Relaxed structures from a DFT study of an adatom of In on free-standing monolayer phosphorene

They can include metastable forms and reference structures, such as a clean host or a free molecule. Learned potentials proposed many of the starting structures, and made any amorphous part.

A slab (InP144, charge -1), relaxed in r2SCAN+rVV10:
145
Lattice="19.7268 0 0 0 27.5215 0 0 0 18" pbc="T T F"
P 0.001 22.456 6.913
P 1.647 25.657 6.907
P 18.079 25.656 6.909
P 0.001 27.106 6.882
P 1.644 2.749 7.002
P 4.921 2.718 7.039
P 8.216 2.716 7.045
P 11.51 2.715 7.045
P 14.806 2.717 7.038
P 18.085 2.747 7.002
P 0 4.214 7.045
P 1.664 21.015 7
P 18.065 21.014 7
P 4.926 21.063 7.04
P 8.213 21.064 7.036
P 11.511 21.064 7.034
P 14.802 21.063 7.037
P 3.275 22.518 7.009
P 6.568 22.535 7.022
P 9.862 22.529 7.019
P 13.158 22.533 7.019
P 16.453 22.518 7.008
P 4.926 25.646 6.973
P 8.216 25.648 6.994
P 11.51 25.648 6.993
P 14.801 25.647 6.973
P 3.289 27.126 6.965
P 6.571 27.118 6.99
P 9.863 27.117 6.999
P 13.156 27.119 6.99
P 16.438 27.127 6.964
P 3.293 4.206 7.054
P 6.569 4.181 7.068
P 9.864 4.183 7.068
P 13.158 4.18 7.067
P 16.435 4.204 7.053
P 1.643 7.311 7.109
P 4.926 7.305 7.114
P 8.216 7.301 7.116
P 11.511 7.301 7.116
P 14.801 7.305 7.113
P 18.085 7.311 7.108
P 0.001 8.778 7.126
P 3.287 8.777 7.128
P 6.573 8.769 7.13
P 9.864 8.766 7.129
P 13.155 8.769 7.129
P 16.442 8.776 7.127
P 1.643 11.884 7.137
P 4.929 11.884 7.139
P 8.218 11.885 7.138
P 11.509 11.885 7.138
P 14.799 11.883 7.137
P 18.086 11.883 7.137
P 0.001 13.35 7.13
P 3.286 13.351 7.13
P 6.572 13.351 7.133
P 9.864 13.351 7.131
P 13.155 13.35 7.131
P 16.443 13.35 7.13
P 1.644 16.459 7.095
P 4.93 16.464 7.099
P 8.216 16.473 7.1
P 11.511 16.473 7.098
P 14.798 16.464 7.099
P 18.083 16.46 7.096
P 0 17.924 7.07
P 3.286 17.928 7.076
P 6.569 17.938 7.081
P 9.863 17.938 7.08
P 13.158 17.938 7.08
P 16.442 17.929 7.077
P 0 0.46 8.986
P 0 23.279 9.019
P 1.593 24.792 9.006
P 18.133 24.792 9.009
P 3.269 0.392 9.089
P 6.57 0.392 9.103
P 9.863 0.394 9.107
P 13.157 0.392 9.103
P 16.457 0.393 9.088
P 1.655 1.892 9.109
P 4.921 1.856 9.131
P 8.216 1.861 9.129
P 11.511 1.861 9.129
P 14.805 1.856 9.129
P 18.072 1.891 9.11
P 1.637 20.251 9.136
P 8.216 20.266 9.142
P 11.511 20.267 9.141
P 14.803 20.259 9.15
P 18.091 20.252 9.136
P 3.285 23.381 9.124
P 6.567 23.379 9.114
P 9.863 23.373 9.11
P 13.16 23.377 9.111
P 16.442 23.378 9.124
P 8.218 24.843 9.099
P 11.51 24.842 9.097
P 4.924 24.854 9.089
P 14.803 24.852 9.088
P 0.001 4.987 9.178
P 3.28 4.985 9.179
P 6.571 4.978 9.178
P 9.864 4.975 9.177
P 13.157 4.977 9.178
P 16.447 4.984 9.177
P 4.928 6.448 9.204
P 8.218 6.444 9.2
P 11.51 6.443 9.2
P 14.8 6.447 9.203
P 1.641 6.456 9.205
P 18.087 6.455 9.204
P 0.001 9.586 9.238
P 3.285 9.586 9.236
P 6.574 9.585 9.231
P 9.864 9.582 9.228
P 13.154 9.585 9.23
P 16.443 9.586 9.235
P 1.643 11.056 9.242
P 4.93 11.054 9.238
P 8.22 11.053 9.233
P 11.508 11.052 9.232
P 14.798 11.054 9.237
P 18.085 11.056 9.242
P 0.001 14.191 9.229
P 3.285 14.194 9.225
P 6.575 14.195 9.223
P 9.864 14.197 9.217
P 13.152 14.194 9.22
P 16.442 14.193 9.225
P 1.641 15.662 9.212
P 4.929 15.662 9.209
P 8.219 15.665 9.205
P 11.509 15.665 9.202
P 14.798 15.661 9.208
P 18.086 15.661 9.213
P 0 18.779 9.166
P 3.282 18.787 9.168
P 6.573 18.795 9.167
P 9.864 18.8 9.162
P 13.154 18.796 9.165
P 16.445 18.79 9.169
P 4.923 20.258 9.152
In 0.017 26.107 11.118

A slab (InP144, charge -1, net moment 2 μB), relaxed in r2SCAN+rVV10:
145
Lattice="19.7268 0 0 0 27.5215 0 0 0 18" pbc="T T F"
P 19.693 22.465 6.946
P 1.659 25.682 6.903
P -0.001 27.114 6.882
P 4.939 2.739 7.025
P 8.232 2.719 7.034
P 11.52 2.71 7.047
P 18.107 2.728 7.038
P 1.675 2.769 7.002
P 0.011 4.213 7.039
P 3.323 4.242 7.023
P 6.594 4.2 7.047
P 11.49 16.45 7.049
P 14.778 16.444 7.044
P 18.069 16.45 7.044
P 3.278 17.925 7.038
P 6.561 17.93 7.041
P 9.85 17.928 7.036
P 13.138 17.918 7.031
P 16.423 17.917 7.032
P 19.713 17.92 7.035
P 1.641 21.031 6.996
P 11.488 21.045 7.002
P 14.769 21.018 6.986
P 18.044 20.996 6.974
P 4.911 21.066 7.019
P 8.199 21.059 7.01
P 3.261 22.526 7.006
P 6.556 22.534 7.007
P 9.848 22.525 6.999
P 13.14 22.505 6.992
P 16.422 22.49 7.001
P 8.223 25.648 6.988
P 11.508 25.642 6.99
P 14.802 25.629 6.986
P 18.092 25.646 6.957
P 4.93 25.662 6.969
P 6.581 27.128 6.982
P 9.867 27.12 6.999
P 13.159 27.105 7.003
P 16.443 27.106 6.988
P 3.301 27.152 6.96
P 14.815 2.698 7.058
P 9.879 4.185 7.057
P 13.171 4.169 7.07
P 16.45 4.178 7.068
P 1.652 7.307 7.082
P 4.94 7.303 7.084
P 8.227 7.297 7.088
P 11.515 7.295 7.094
P 14.804 7.292 7.096
P 18.089 7.299 7.091
P 0.003 8.77 7.09
P 3.298 8.775 7.087
P 6.586 8.772 7.093
P 9.871 8.764 7.097
P 13.16 8.76 7.1
P 16.443 8.763 7.099
P 1.642 11.875 7.089
P 4.929 11.874 7.091
P 8.217 11.873 7.093
P 11.504 11.872 7.092
P 14.793 11.872 7.091
P 18.08 11.873 7.089
P 3.285 13.343 7.08
P 6.573 13.341 7.083
P 9.86 13.342 7.083
P 13.148 13.34 7.08
P 16.436 13.341 7.08
P 19.723 13.342 7.079
P 1.635 16.456 7.05
P 4.921 16.458 7.055
P 8.206 16.46 7.054
P 0.027 0.429 8.973
P 19.697 23.277 9.035
P 1.576 24.809 8.985
P 3.271 0.409 9.079
P 6.569 0.411 9.084
P 9.865 0.395 9.103
P 13.163 0.376 9.113
P 16.457 0.359 9.1
P 14.814 1.841 9.142
P 1.662 1.914 9.087
P 4.925 1.881 9.109
P 8.222 1.87 9.116
P 11.521 1.852 9.129
P 18.087 1.856 9.126
P 3.298 5 9.141
P 14.784 15.65 9.149
P 3.271 18.776 9.126
P 6.559 18.781 9.126
P 9.848 18.775 9.12
P 13.14 18.764 9.117
P 16.424 18.762 9.116
P 19.71 18.763 9.122
P 1.623 20.239 9.105
P 4.911 20.248 9.118
P 8.205 20.247 9.108
P 11.499 20.236 9.102
P 14.782 20.234 9.094
P 18.069 20.234 9.09
P 13.162 23.342 9.086
P 16.433 23.314 9.096
P 3.268 23.397 9.106
P 6.553 23.38 9.093
P 9.854 23.355 9.088
P 8.214 24.833 9.085
P 11.514 24.809 9.081
P 14.809 24.808 9.081
P 18.114 24.806 9.059
P 4.917 24.865 9.074
P 0.014 4.992 9.152
P 6.584 4.994 9.152
P 9.873 4.985 9.161
P 13.165 4.978 9.173
P 16.453 4.985 9.172
P 11.521 6.449 9.181
P 1.653 6.467 9.172
P 4.943 6.468 9.173
P 8.232 6.459 9.176
P 14.805 6.452 9.187
P 18.094 6.458 9.182
P 0.002 9.587 9.189
P 3.29 9.588 9.186
P 6.58 9.589 9.188
P 9.867 9.587 9.192
P 13.155 9.585 9.195
P 16.441 9.588 9.194
P 1.645 11.057 9.188
P 4.933 11.058 9.189
P 8.224 11.059 9.19
P 11.512 11.057 9.189
P 14.795 11.057 9.191
P 18.085 11.057 9.19
P 3.28 14.183 9.17
P 6.568 14.183 9.17
P 9.854 14.181 9.17
P 13.142 14.178 9.169
P 16.431 14.183 9.168
P 19.719 14.183 9.169
P 11.499 15.649 9.151
P 1.635 15.652 9.155
P 4.923 15.652 9.158
P 8.212 15.652 9.155
P 18.075 15.652 9.151
In 0.269 26.174 11.118

A slab (InP144, charge -2, net moment 1 μB), relaxed in r2SCAN+rVV10:
145
Lattice="19.7268 0 0 0 27.5215 0 0 0 18" pbc="T T F"
P 18.06 25.676 6.918
P 19.722 27.103 6.887
P 1.621 2.734 7.008
P 4.908 2.701 7.036
P 8.204 2.713 7.031
P 11.495 2.721 7.022
P 14.791 2.733 7.01
P 18.048 2.772 6.976
P 3.276 4.184 7.042
P 6.553 4.17 7.047
P 9.847 4.186 7.039
P 13.137 4.196 7.029
P 16.403 4.241 7.006
P 19.713 4.213 7.013
P 1.678 20.996 7.036
P 18.074 21.021 7.049
P 0.022 22.453 6.983
P 16.462 22.52 7.047
P 1.634 25.641 6.963
P 4.921 25.625 7.006
P 8.215 25.64 7.014
P 11.504 25.645 7.013
P 14.798 25.653 6.986
P 3.28 27.102 6.99
P 6.564 27.1 7.009
P 9.857 27.115 7.008
P 13.148 27.121 6.99
P 16.422 27.147 6.958
P 1.635 7.312 7.074
P 4.919 7.304 7.081
P 8.208 7.307 7.081
P 11.499 7.309 7.079
P 14.788 7.312 7.073
P 18.071 7.319 7.066
P 3.281 8.776 7.094
P 6.563 8.771 7.097
P 9.853 8.775 7.097
P 13.142 8.78 7.093
P 16.426 8.787 7.084
P 19.72 8.781 7.085
P 1.643 11.89 7.116
P 4.929 11.889 7.12
P 8.219 11.889 7.122
P 11.506 11.891 7.124
P 14.796 11.89 7.119
P 18.081 11.892 7.114
P 0 13.357 7.121
P 3.287 13.357 7.124
P 6.574 13.355 7.126
P 9.863 13.358 7.13
P 13.153 13.357 7.129
P 16.438 13.359 7.121
P 1.653 16.46 7.111
P 4.942 16.457 7.114
P 8.231 16.462 7.121
P 11.517 16.473 7.126
P 14.802 16.467 7.122
P 18.086 16.464 7.114
P 0.008 17.926 7.102
P 3.298 17.926 7.104
P 6.583 17.927 7.106
P 9.871 17.937 7.113
P 13.164 17.94 7.114
P 16.445 17.932 7.105
P 4.948 21.03 7.057
P 8.232 21.05 7.071
P 11.524 21.063 7.077
P 14.813 21.064 7.08
P 3.295 22.495 7.053
P 6.582 22.509 7.051
P 9.874 22.525 7.056
P 13.169 22.534 7.06
P 19.701 0.446 8.977
P 18.154 24.806 9.023
P 3.268 0.376 9.105
P 6.558 0.392 9.118
P 9.858 0.407 9.11
P 13.156 0.419 9.092
P 16.454 0.42 9.084
P 1.64 1.871 9.113
P 4.91 1.858 9.134
P 8.202 1.863 9.124
P 11.503 1.878 9.112
P 14.799 1.89 9.107
P 18.066 1.916 9.082
P 9.85 4.987 9.147
P 13.142 4.994 9.14
P 16.431 5.003 9.134
P 19.712 4.993 9.137
P 0.025 23.272 9.079
P 6.563 23.364 9.146
P 9.869 23.374 9.144
P 13.173 23.396 9.144
P 1.61 24.798 9.078
P 4.918 24.833 9.121
P 8.211 24.829 9.124
P 11.512 24.849 9.123
P 14.812 24.879 9.109
P 3.271 4.988 9.156
P 6.557 4.98 9.158
P 8.201 6.449 9.17
P 1.63 6.458 9.168
P 4.918 6.454 9.175
P 11.494 6.458 9.166
P 14.784 6.467 9.166
P 18.075 6.467 9.161
P 3.282 9.583 9.206
P 6.568 9.579 9.207
P 9.856 9.582 9.204
P 13.146 9.584 9.201
P 16.436 9.584 9.2
P 19.722 9.583 9.2
P 8.21 11.05 9.217
P 1.638 11.051 9.215
P 4.927 11.051 9.219
P 11.5 11.052 9.217
P 14.792 11.051 9.216
P 18.08 11.052 9.214
P 0.004 14.18 9.227
P 3.291 14.182 9.228
P 6.578 14.176 9.23
P 9.867 14.181 9.229
P 13.156 14.181 9.229
P 16.445 14.182 9.228
P 1.646 15.65 9.222
P 4.938 15.648 9.223
P 8.221 15.648 9.225
P 14.802 15.649 9.228
P 11.512 15.651 9.226
P 18.089 15.65 9.225
P 0.011 18.768 9.199
P 3.298 18.773 9.197
P 6.58 18.777 9.199
P 9.873 18.787 9.202
P 13.165 18.79 9.204
P 16.452 18.784 9.204
P 1.65 20.24 9.165
P 4.938 20.247 9.175
P 8.222 20.248 9.182
P 18.101 20.244 9.178
P 11.519 20.257 9.183
P 14.813 20.257 9.193
P 3.298 23.332 9.155
P 16.457 23.409 9.158
In 19.528 26.183 11.113

A slab (InP144, charge -1), relaxed in HSE06:
145
Lattice="19.7035 0 0 0 27.4992 0 0 0 18" pbc="T T F"
P 11.44 2.722 6.946
P 14.731 2.758 6.92
P 17.987 2.791 6.91
P 13.071 4.206 6.94
P 19.67 4.219 6.937
P 16.343 4.268 6.906
P 5.031 20.812 6.862
P 8.265 20.98 6.943
P 6.582 22.39 6.892
P 9.887 22.471 6.941
P 11.449 25.635 6.945
P 13.088 27.112 6.938
P 19.642 27.174 6.866
P 1.588 2.719 6.979
P 4.88 2.686 7.009
P 8.156 2.695 6.975
P 3.25 4.167 6.982
P 6.516 4.162 6.983
P 9.789 4.177 6.962
P 1.627 7.305 6.965
P 4.907 7.298 6.972
P 8.187 7.302 6.969
P 11.468 7.309 6.957
P 14.751 7.316 6.951
P 18.042 7.314 6.952
P 3.271 8.772 6.973
P 6.547 8.77 6.976
P 9.826 8.775 6.971
P 13.108 8.784 6.964
P 16.399 8.783 6.959
P 19.692 8.778 6.963
P 1.652 11.886 6.989
P 4.934 11.883 6.987
P 8.22 11.878 6.987
P 11.508 11.873 6.987
P 14.792 11.877 6.987
P 18.075 11.884 6.989
P 6.58 13.349 6.988
P 9.868 13.342 6.992
P 13.151 13.344 6.991
P 16.433 13.349 6.995
P 0.013 13.355 6.994
P 3.295 13.354 6.99
P 4.963 16.436 6.982
P 8.267 16.391 6.979
P 11.546 16.433 6.996
P 1.671 16.469 7.004
P 14.829 16.461 7.009
P 18.1 16.467 7.015
P 0.032 17.942 7.021
P 3.329 17.925 6.996
P 6.631 17.88 6.964
P 9.894 17.882 6.969
P 13.179 17.914 6.997
P 16.464 17.938 7.012
P 1.679 20.985 6.992
P 11.554 21.029 6.965
P 14.845 21.066 7.01
P 3.403 22.351 6.974
P 13.181 22.514 6.983
P 16.471 22.559 7.049
P 8.153 25.609 6.951
P 14.745 25.656 6.962
P 18.038 25.681 6.951
P 6.474 27.039 7.016
P 3.234 27.087 7.044
P 9.79 27.092 6.955
P 16.382 27.129 6.957
P 18.16 21.145 7.088
P 0.142 22.571 7.113
P 4.829 25.565 7.052
P 1.538 25.705 7.218
P 19.593 0.515 8.922
P 9.809 0.409 9.032
P 13.097 0.449 9.007
P 16.385 0.487 9.02
P 11.439 1.894 9.02
P 14.724 1.933 8.999
P 17.975 2.013 8.99
P 3.247 5.008 9.05
P 9.817 5.006 9.036
P 13.099 5.019 9.02
P 16.375 5.032 8.999
P 19.663 5.018 9.019
P 1.609 6.481 9.04
P 4.895 6.472 9.049
P 8.177 6.474 9.044
P 11.454 6.48 9.031
P 14.734 6.498 9.026
P 18.026 6.491 9.024
P 13.129 9.58 9.048
P 16.415 9.58 9.044
P 19.7 9.582 9.046
P 6.622 18.697 9.033
P 9.9 18.726 9.037
P 5.002 20.2 8.993
P 8.251 20.179 9.028
P 11.53 20.207 9.041
P 3.321 23.018 9.025
P 6.527 23.243 8.971
P 9.847 23.309 9.006
P 13.13 23.37 9.047
P 8.16 24.72 8.992
P 11.46 24.804 9.019
P 18.106 24.833 9.028
P 14.742 24.869 9.048
P 3.229 0.425 9.096
P 6.517 0.39 9.084
P 1.588 1.919 9.064
P 4.89 1.885 9.097
P 8.159 1.866 9.051
P 6.536 5.003 9.053
P 3.28 9.585 9.053
P 6.561 9.585 9.056
P 9.846 9.583 9.053
P 14.774 11.048 9.06
P 18.059 11.049 9.059
P 1.639 11.053 9.061
P 4.923 11.055 9.062
P 8.206 11.053 9.061
P 11.491 11.051 9.061
P 9.887 14.139 9.076
P 0.027 14.169 9.075
P 3.309 14.17 9.069
P 6.592 14.157 9.069
P 13.168 14.155 9.072
P 16.447 14.159 9.076
P 1.669 15.641 9.078
P 4.958 15.635 9.065
P 8.249 15.613 9.066
P 11.524 15.618 9.076
P 14.808 15.628 9.082
P 18.086 15.633 9.085
P 3.346 18.742 9.069
P 0.05 18.757 9.101
P 13.182 18.754 9.065
P 16.471 18.773 9.086
P 1.704 20.22 9.082
P 14.82 20.23 9.079
P 18.118 20.239 9.13
P 16.402 23.426 9.102
P 4.823 24.607 9.082
P 0.103 23.429 9.19
P 1.469 25.157 9.341
In 19.299 26.336 11.138

A slab (InP144, net moment 1 μB), relaxed in HSE06:
145
Lattice="19.7035 0 0 0 27.4992 0 0 0 18" pbc="T T F"
P 1.651 21.012 6.938
P 18.024 21.012 6.936
P 19.69 22.453 6.865
P 1.632 25.642 6.885
P 18.039 25.642 6.884
P 3.275 27.109 6.939
P 16.397 27.11 6.94
P 19.687 27.089 6.859
P 1.627 2.738 6.961
P 4.903 2.709 6.997
P 8.194 2.706 7.004
P 11.481 2.705 7.006
P 14.77 2.708 6.999
P 18.045 2.736 6.962
P 3.277 4.195 6.995
P 6.549 4.173 7.01
P 9.838 4.174 7.012
P 13.125 4.173 7.011
P 16.396 4.195 6.995
P 19.688 4.203 6.982
P 1.628 7.298 7.011
P 4.909 7.29 7.02
P 8.193 7.287 7.023
P 11.481 7.287 7.024
P 14.766 7.29 7.02
P 18.046 7.298 7.011
P 3.271 8.764 7.015
P 6.552 8.756 7.02
P 9.837 8.753 7.022
P 13.122 8.756 7.021
P 16.403 8.764 7.015
P 19.689 8.765 7.011
P 1.628 11.876 7.006
P 4.911 11.874 7.011
P 8.194 11.875 7.014
P 11.479 11.875 7.014
P 14.763 11.874 7.011
P 18.046 11.875 7.006
P 3.27 13.344 7.001
P 6.552 13.344 7.007
P 9.837 13.343 7.007
P 13.121 13.343 7.007
P 16.404 13.343 7.001
P 19.688 13.343 6.997
P 1.63 16.458 6.981
P 4.913 16.462 6.991
P 8.193 16.471 6.996
P 11.478 16.47 6.996
P 14.758 16.46 6.99
P 18.043 16.458 6.98
P 3.271 17.928 6.979
P 6.549 17.938 6.991
P 9.836 17.939 6.995
P 13.123 17.937 6.99
P 16.401 17.926 6.977
P 19.688 17.923 6.969
P 4.911 21.058 6.981
P 8.191 21.061 6.986
P 11.479 21.061 6.986
P 14.761 21.057 6.979
P 3.262 22.515 6.967
P 6.549 22.531 6.985
P 9.835 22.528 6.988
P 13.122 22.53 6.982
P 16.411 22.514 6.963
P 4.909 25.629 6.952
P 8.194 25.631 6.978
P 11.479 25.63 6.978
P 14.763 25.63 6.952
P 6.552 27.102 6.97
P 9.837 27.1 6.983
P 13.121 27.102 6.971
P 19.688 0.452 8.94
P 3.252 0.403 9.038
P 16.422 0.402 9.039
P 1.633 1.896 9.049
P 18.04 1.897 9.049
P 1.616 20.226 9.041
P 18.055 20.225 9.038
P 19.689 23.255 8.956
P 1.574 24.772 8.959
P 4.899 24.828 9.044
P 14.773 24.824 9.043
P 18.099 24.771 8.956
P 6.547 0.402 9.06
P 9.837 0.404 9.07
P 13.126 0.401 9.062
P 4.901 1.867 9.076
P 8.191 1.873 9.079
P 11.482 1.873 9.081
P 14.773 1.866 9.077
P 3.262 4.999 9.087
P 6.549 4.99 9.093
P 9.837 4.987 9.095
P 13.125 4.99 9.094
P 16.413 4.998 9.087
P 19.689 5 9.081
P 1.624 6.47 9.094
P 4.909 6.462 9.1
P 8.194 6.457 9.1
P 11.48 6.457 9.101
P 14.766 6.461 9.1
P 18.051 6.47 9.094
P 3.266 9.589 9.096
P 6.552 9.587 9.098
P 9.837 9.584 9.098
P 13.122 9.588 9.098
P 16.408 9.589 9.096
P 19.689 9.59 9.095
P 1.625 11.059 9.092
P 4.909 11.056 9.094
P 8.195 11.055 9.094
P 11.478 11.055 9.095
P 14.765 11.056 9.094
P 18.049 11.06 9.092
P 3.265 14.179 9.079
P 6.552 14.178 9.082
P 9.836 14.179 9.081
P 13.12 14.178 9.082
P 16.408 14.179 9.078
P 19.688 14.176 9.077
P 1.624 15.647 9.07
P 4.908 15.645 9.075
P 8.194 15.648 9.076
P 11.479 15.648 9.076
P 14.764 15.645 9.074
P 18.049 15.647 9.069
P 19.687 18.75 9.052
P 3.261 18.763 9.06
P 6.548 18.768 9.069
P 9.836 18.771 9.071
P 13.123 18.767 9.067
P 16.41 18.762 9.057
P 4.901 20.233 9.064
P 8.191 20.238 9.066
P 11.481 20.237 9.065
P 14.77 20.231 9.061
P 3.261 23.353 9.063
P 6.542 23.354 9.065
P 9.836 23.351 9.068
P 13.129 23.352 9.062
P 16.413 23.351 9.059
P 8.191 24.821 9.063
P 11.482 24.82 9.063
In 19.681 26.075 11.141

A slab (InP144, charge +1), relaxed in rev-vdW-DF2:
145
Lattice="19.8523 0 0 0 27.2467 0 0 0 18" pbc="T T F"
P 1.662 25.38 6.847
P 18.191 25.38 6.847
P 0 26.853 6.817
P 1.656 2.687 6.948
P 18.197 2.687 6.948
P 1.679 20.785 6.92
P 18.174 20.785 6.919
P 0 22.252 6.856
P 4.97 25.365 6.921
P 8.275 25.363 6.948
P 11.577 25.363 6.948
P 14.882 25.365 6.921
P 3.321 26.87 6.905
P 6.624 26.863 6.94
P 13.228 26.863 6.94
P 16.531 26.87 6.905
P 4.962 2.66 6.974
P 8.273 2.656 6.977
P 11.579 2.656 6.977
P 14.89 2.66 6.974
P 0 4.181 6.959
P 3.32 4.168 6.967
P 6.619 4.15 6.985
P 9.926 4.152 6.985
P 13.233 4.15 6.984
P 16.533 4.168 6.967
P 1.656 7.208 7.001
P 4.965 7.201 7.004
P 8.272 7.194 7.006
P 11.58 7.194 7.006
P 14.887 7.201 7.004
P 18.196 7.208 7.001
P 0 8.7 6.995
P 3.313 8.697 6.999
P 6.621 8.692 7.004
P 9.926 8.687 7.006
P 13.231 8.692 7.004
P 16.539 8.697 6.999
P 1.656 11.738 7
P 4.967 11.737 7.003
P 8.274 11.737 7.005
P 11.578 11.737 7.005
P 14.886 11.737 7.003
P 18.196 11.738 7
P 0 13.229 6.995
P 3.312 13.23 6.997
P 6.621 13.231 7
P 9.926 13.232 7.001
P 13.232 13.231 7
P 16.541 13.23 6.997
P 1.659 16.27 6.972
P 4.97 16.276 6.981
P 8.274 16.287 6.986
P 11.579 16.287 6.986
P 14.882 16.276 6.981
P 18.193 16.27 6.972
P 0 17.76 6.969
P 3.314 17.765 6.975
P 6.618 17.778 6.982
P 9.926 17.782 6.985
P 13.235 17.778 6.982
P 16.539 17.765 6.974
P 4.966 20.832 6.961
P 8.273 20.83 6.964
P 11.58 20.83 6.964
P 14.886 20.832 6.961
P 3.303 22.314 6.955
P 6.62 22.327 6.961
P 9.926 22.326 6.962
P 13.233 22.327 6.961
P 16.549 22.314 6.954
P 9.926 26.862 6.953
P 0 0.431 8.929
P 3.301 0.364 9.044
P 16.551 0.364 9.043
P 0 23.034 8.968
P 1.617 24.559 8.957
P 18.235 24.559 8.957
P 6.618 0.368 9.077
P 9.926 0.372 9.087
P 13.235 0.368 9.077
P 1.672 1.888 9.068
P 4.959 1.858 9.095
P 8.27 1.867 9.099
P 11.582 1.867 9.099
P 14.893 1.858 9.094
P 18.18 1.888 9.068
P 0 4.93 9.093
P 3.307 4.925 9.1
P 6.616 4.915 9.116
P 9.926 4.912 9.117
P 13.237 4.915 9.116
P 16.545 4.925 9.1
P 1.655 6.421 9.122
P 4.965 6.414 9.126
P 8.272 6.408 9.129
P 11.58 6.408 9.129
P 14.887 6.414 9.126
P 18.197 6.421 9.122
P 0 9.472 9.121
P 3.31 9.471 9.125
P 6.619 9.469 9.13
P 9.926 9.466 9.132
P 13.234 9.469 9.13
P 16.542 9.471 9.125
P 1.655 10.965 9.126
P 4.965 10.964 9.129
P 8.274 10.962 9.132
P 11.579 10.962 9.132
P 14.887 10.964 9.129
P 18.197 10.965 9.126
P 0 14.016 9.115
P 3.31 14.017 9.118
P 6.62 14.017 9.122
P 9.926 14.021 9.122
P 13.232 14.017 9.122
P 16.542 14.017 9.118
P 1.655 15.509 9.102
P 4.965 15.51 9.11
P 8.272 15.515 9.115
P 11.58 15.515 9.115
P 14.887 15.51 9.11
P 18.198 15.509 9.102
P 0 18.548 9.087
P 3.31 18.556 9.095
P 6.617 18.567 9.104
P 9.926 18.57 9.107
P 13.235 18.567 9.104
P 16.542 18.556 9.095
P 1.651 20.043 9.057
P 18.201 20.043 9.057
P 4.959 20.056 9.088
P 8.27 20.064 9.094
P 11.582 20.064 9.094
P 14.893 20.056 9.088
P 3.313 23.11 9.086
P 6.614 23.109 9.086
P 9.926 23.104 9.089
P 13.239 23.109 9.086
P 16.54 23.11 9.086
P 4.963 24.612 9.058
P 8.272 24.602 9.081
P 11.58 24.602 9.08
P 14.889 24.612 9.058
In 0 25.841 11.183

A slab (InP144, net moment 1 μB), relaxed in rev-vdW-DF2:
145
Lattice="19.8523 0 0 0 27.2467 0 0 0 18" pbc="T T F"
P 0 26.847 6.83
P 1.655 2.682 6.93
P 18.197 2.683 6.927
P 0 4.173 6.938
P 3.318 4.162 6.949
P 16.534 4.163 6.946
P 1.677 20.787 6.924
P 18.175 20.787 6.925
P -0.001 22.253 6.859
P 1.66 25.375 6.864
P 4.968 25.362 6.941
P 14.885 25.362 6.938
P 18.192 25.376 6.862
P 3.319 26.865 6.917
P 16.534 26.865 6.917
P 8.271 2.646 6.971
P 11.581 2.647 6.971
P 4.958 2.652 6.964
P 14.895 2.652 6.961
P 6.616 4.14 6.968
P 9.926 4.141 6.97
P 13.236 4.139 6.966
P 1.655 7.209 6.979
P 4.963 7.202 6.985
P 8.27 7.196 6.991
P 11.582 7.196 6.99
P 14.889 7.202 6.984
P 18.197 7.209 6.977
P 0 8.7 6.981
P 3.311 8.697 6.986
P 6.619 8.692 6.994
P 9.926 8.688 6.996
P 13.233 8.692 6.993
P 16.541 8.698 6.985
P 1.655 11.743 6.997
P 4.964 11.742 7.002
P 8.273 11.742 7.007
P 11.58 11.742 7.006
P 14.888 11.742 7.001
P 18.197 11.743 6.996
P 0 13.233 6.996
P 3.31 13.234 7
P 6.618 13.234 7.006
P 9.926 13.235 7.007
P 13.234 13.234 7.006
P 16.542 13.234 6.999
P 1.658 16.273 6.981
P 4.968 16.277 6.992
P 8.272 16.288 6.999
P 11.58 16.288 7
P 14.885 16.277 6.992
P 18.195 16.273 6.981
P 0 17.761 6.973
P 3.312 17.765 6.98
P 6.615 17.778 6.991
P 9.926 17.781 6.996
P 13.237 17.778 6.99
P 16.54 17.765 6.979
P 4.962 20.836 6.966
P 8.271 20.835 6.972
P 11.581 20.835 6.972
P 14.89 20.836 6.965
P 3.299 22.316 6.96
P 6.616 22.33 6.971
P 9.926 22.329 6.974
P 13.236 22.33 6.971
P 16.553 22.316 6.959
P 8.273 25.361 6.972
P 11.579 25.361 6.971
P 6.621 26.859 6.959
P 9.926 26.856 6.973
P 13.231 26.858 6.956
P -0.001 0.442 8.948
P 0 23.024 8.988
P 1.612 24.552 8.984
P 18.24 24.552 8.983
P 3.295 0.372 9.059
P 6.614 0.377 9.095
P 9.926 0.381 9.105
P 13.239 0.377 9.092
P 16.557 0.372 9.059
P 1.669 1.897 9.069
P 4.953 1.866 9.099
P 8.269 1.874 9.104
P 11.584 1.874 9.103
P 14.899 1.866 9.096
P 18.182 1.897 9.067
P 0 4.927 9.082
P 3.303 4.923 9.088
P 6.613 4.913 9.101
P 9.926 4.911 9.101
P 13.239 4.913 9.099
P 16.549 4.923 9.086
P 1.653 6.418 9.106
P 4.962 6.409 9.11
P 8.271 6.404 9.114
P 11.582 6.403 9.113
P 14.89 6.41 9.109
P 18.199 6.418 9.105
P 0 9.467 9.117
P 3.307 9.466 9.12
P 6.616 9.465 9.125
P 9.926 9.462 9.127
P 13.236 9.464 9.124
P 16.546 9.466 9.119
P 1.653 10.959 9.127
P 4.962 10.958 9.13
P 8.273 10.956 9.132
P 11.58 10.956 9.132
P 14.89 10.958 9.129
P 18.199 10.959 9.126
P 0 14.015 9.127
P 3.307 14.016 9.129
P 6.618 14.017 9.134
P 9.926 14.02 9.134
P 13.235 14.016 9.133
P 16.545 14.016 9.129
P 1.653 15.509 9.118
P 4.962 15.508 9.125
P 8.271 15.512 9.129
P 11.582 15.512 9.13
P 14.89 15.508 9.126
P 18.199 15.508 9.119
P 0 18.55 9.1
P 3.306 18.561 9.105
P 6.615 18.571 9.115
P 9.926 18.574 9.118
P 13.238 18.571 9.114
P 16.545 18.561 9.105
P 1.648 20.046 9.072
P 18.204 20.046 9.073
P 4.955 20.059 9.099
P 8.269 20.065 9.104
P 11.584 20.065 9.104
P 14.897 20.059 9.098
P 3.308 23.107 9.106
P 6.61 23.104 9.104
P 9.926 23.1 9.107
P 13.242 23.104 9.104
P 16.543 23.107 9.105
P 4.959 24.606 9.083
P 8.27 24.596 9.106
P 11.583 24.596 9.105
P 14.893 24.607 9.08
In -0.001 25.845 11.17
